Relaxed structures: bilayer TaNi2Te3

The layers stand free in vacuum.

One layer alone (4 Ni, 2 Ta and 6 Te atoms), relaxed in r2SCAN+rVV10:
12
Lattice="3.6857 0 0 0 10.6316 0 0 0 25.92" pbc="T T F"
Te 0.921 1.52 14.522
Te 2.764 8.636 14.538
Te 2.764 5.016 14.77
Ni 2.764 0.268 15.73
Ta 2.764 2.805 16.354
Ni 2.764 6.964 16.441
Ni 0.921 4.976 16.473
Ta 0.921 9.133 16.558
Ni 0.921 1.039 17.182
Te 0.921 6.923 18.144
Te 0.921 3.303 18.375
Te 2.764 10.419 18.39
